Relaxed surfaces of Ba3MnTa2O9 (P-3m1)

Miller indices refer to the conventional cell with roughly a = 5.8 Å, c = 7.2 Å. A slab's termination, or an adsorbate's site, needn't be the most stable one. Unless it was free, the lattice is the bulk crystal's, which may come from another functional.

A (01-12) slab (12 Ba, 4 Mn, 36 O and 8 Ta atoms), relaxed in r2SCAN:
60
Lattice="5.8208 0 0 0 12.3697 0 0 0 27.4826" pbc="T T F"
O 5.769 10.171 7.522
Ba 2.863 2.739 8.518
O 5.772 2.522 8.556
Ta 5.774 8.696 8.592
O 1.481 7.655 8.808
O 4.25 7.652 8.818
Ba 5.774 12.254 9.277
O 2.862 0.29 9.355
Mn 2.862 6.207 9.46
O 1.4 4.665 9.848
O 4.324 4.665 9.85
Ta 5.773 3.432 10.193
O 5.778 9.573 10.245
Ba 2.863 9.567 10.465
O 1.399 2.102 10.903
O 4.326 2.101 10.904
Ta 2.863 0.634 11.277
Ba 5.773 6.767 11.337
O 2.86 6.852 11.432
O 1.464 11.718 11.646
O 4.261 11.717 11.645
Ba 2.863 4.062 12.277
O 5.774 4.18 12.286
Mn 5.774 10.318 12.351
O 1.476 8.833 12.799
O 4.25 8.832 12.797
O 2.862 1.285 13.164
Ba 5.774 1.31 13.221
Ta 2.862 7.575 13.261
O 1.407 6.163 13.741
O 4.318 6.163 13.739
Ta 5.773 4.751 14.22
Ba 2.863 11.016 14.26
O 5.773 11.04 14.317
O 1.339 3.494 14.685
O 4.386 3.493 14.682
Mn 2.863 2.008 15.131
O 2.863 8.146 15.195
Ba 5.773 8.263 15.204
O 1.351 0.609 15.838
O 4.374 0.608 15.836
O 5.771 5.473 16.049
Ba 2.862 5.558 16.143
Ta 5.773 11.692 16.204
O 1.415 10.224 16.578
O 4.309 10.223 16.578
Ba 5.773 2.759 17.015
O 2.867 2.753 17.236
Ta 2.862 8.893 17.288
O 1.414 7.66 17.632
O 4.311 7.66 17.633
Mn 5.772 6.118 18.022
O 5.771 12.035 18.127
Ba 2.863 0.072 18.204
O 1.338 4.671 18.665
O 4.389 4.672 18.674
Ta 2.863 3.629 18.889
O 2.862 9.803 18.925
Ba 5.773 9.586 18.962
O 2.859 2.155 19.96

A (01-12) slab with CO added as an adsorbate (12 Ba, 1 C, 4 Mn, 37 O and 8 Ta atoms, net moment 2 μB), relaxed in r2SCAN with the first 44 atoms held:
62
Lattice="5.8208 0 0 0 12.3697 0 0 0 27.4826" pbc="T T F"
O 5.769 10.171 6.272
O 5.772 2.522 7.306
Ba 2.863 2.739 7.268
Ta 5.774 8.696 7.342
O 1.481 7.655 7.558
O 4.25 7.652 7.568
Ba 5.774 12.254 8.027
O 2.862 0.29 8.105
Mn 2.862 6.207 8.21
O 1.4 4.665 8.598
O 4.324 4.665 8.6
Ta 5.773 3.432 8.943
O 5.778 9.573 8.995
Ba 2.863 9.567 9.215
O 1.399 2.102 9.653
O 4.326 2.101 9.654
Ta 2.863 0.634 10.027
Ba 5.773 6.767 10.087
O 2.86 6.852 10.182
O 1.464 11.718 10.396
O 4.261 11.717 10.395
Ba 2.863 4.062 11.027
O 5.774 4.18 11.036
Mn 5.774 10.318 11.101
O 1.476 8.833 11.549
O 4.25 8.832 11.547
O 2.862 1.285 11.914
Ba 5.774 1.31 11.971
Ta 2.862 7.575 12.011
O 1.407 6.163 12.491
O 4.318 6.163 12.489
Ta 5.773 4.751 12.97
Ba 2.863 11.016 13.01
O 5.773 11.04 13.067
O 1.339 3.494 13.435
O 4.386 3.493 13.432
Mn 2.863 2.008 13.881
O 2.863 8.146 13.945
Ba 5.773 8.263 13.954
O 1.351 0.609 14.588
O 4.374 0.608 14.586
O 5.771 5.473 14.799
Ba 2.862 5.558 14.893
Ta 5.773 11.692 14.954
O 1.344 10.177 15.315
O 4.227 10.245 15.334
Ba 0.043 2.74 15.743
O 3.06 2.68 15.975
Ta 2.836 8.884 15.997
O 1.357 7.537 16.31
O 4.251 7.667 16.26
Mn 0.02 6.138 16.77
O 5.762 12.018 16.872
Ba 2.91 0.045 16.967
O 1.443 4.444 17.309
O 4.496 4.8 17.271
Ta 3.047 3.604 17.591
Ba 5.724 9.537 17.729
O 2.793 9.743 17.661
C 0.222 6.618 18.555
O 3.076 2.161 18.693
O 0.425 6.925 19.654
